Relaxed crystal structures

La2Pd4Al3 (Cmce), relaxed in PBEsol:
{"group": "Cmce", "cell": {"a": 5.735, "b": 15.88, "c": 7.408}, "sites": [["La", "8f", 0, 0.1064, 0.4163], ["Pd", "8e", 0.25, 0.4314, 0.25], ["Pd", "8f", 0, 0.18, 0.0169], ["Al", "4a", 0, 0, 0], ["Al", "8e", 0.25, 0.2684, 0.25]]}

Mg3Pd3Au2 (Pmmm), relaxed in r2SCAN:
{"group": "Pmmm", "cell": {"a": 3.901, "b": 4.106, "c": 8.063}, "sites": [["Mg", "1a", 0, 0, 0], ["Mg", "2r", 0, 0.5, 0.2738], ["Pd", "1c", 0, 0, 0.5], ["Pd", "1f", 0.5, 0.5, 0], ["Pd", "1h", 0.5, 0.5, 0.5], ["Au", "2s", 0.5, 0, 0.2495]]}

Mg3Pd3Au2 (Pbam), relaxed in r2SCAN:
{"group": "Pbam", "cell": {"a": 5.556, "b": 11.087, "c": 4.167}, "sites": [["Mg", "2a", 0, 0, 0], ["Mg", "4h", 0.3103, 0.1308, 0.5], ["Pd", "2c", 0, 0.5, 0], ["Pd", "4h", 0.2998, 0.3856, 0.5], ["Au", "4g", 0.0573, 0.248, 0]]}

Mg3Pd5 (Pbam), relaxed in r2SCAN:
{"group": "Pbam", "cell": {"a": 5.453, "b": 10.661, "c": 4.227}, "sites": [["Mg", "2a", 0, 0, 0], ["Mg", "4h", 0.3322, 0.1374, 0.5], ["Pd", "2c", 0, 0.5, 0], ["Pd", "4h", 0.3198, 0.3882, 0.5], ["Pd", "4g", 0.0996, 0.244, 0]]}

Sc2Pd3Ag3 (P63/mmc), relaxed in r2SCAN:
{"group": "P6_3/mmc", "cell": {"a": 5.75, "c": 9.344}, "sites": [["Sc", "2a", 0, 0, 0], ["Sc", "2c", "1/3", "2/3", 0.25], ["Pd", "6g", 0.5, 0, 0], ["Ag", "6h", 0.8296, 0.6592, 0.25]]}

CaPd3As2 (C2/m), relaxed in r2SCAN:
{"group": "C2/m", "cell": {"a": 16.87, "b": 4.018, "c": 10.067, "beta": 108.2}, "sites": [["Ca", "2a", 0, 0, 0], ["Ca", "4i", 0.1512, 0, 0.6954], ["Pd", "2d", 0, 0.5, 0.5], ["Pd", "4i", 0.047, 0, 0.3224], ["Pd", "4i", 0.2244, 0, 0.3906], ["Pd", "4i", 0.3186, 0, 0.0371], ["Pd", "4i", 0.3741, 0, 0.8014], ["As", "4i", 0.2005, 0, 0.1337], ["As", "4i", 0.3651, 0, 0.5479], ["As", "4i", 0.4595, 0, 0.2204]]}

ThSi2 (P6/mmm), relaxed in r2SCAN:
{"group": "P6/mmm", "cell": {"a": 4.113, "c": 4.182}, "sites": [["Th", "1a", 0, 0, 0], ["Si", "2d", "1/3", "2/3", 0.5]]}

Mg3Ag3Au2 (Pmmm), relaxed in r2SCAN:
{"group": "Pmmm", "cell": {"a": 3.63, "b": 4.356, "c": 8.883}, "sites": [["Mg", "1a", 0, 0, 0], ["Mg", "2r", 0, 0.5, 0.2569], ["Ag", "1c", 0, 0, 0.5], ["Ag", "1f", 0.5, 0.5, 0], ["Ag", "1h", 0.5, 0.5, 0.5], ["Au", "2s", 0.5, 0, 0.2424]]}
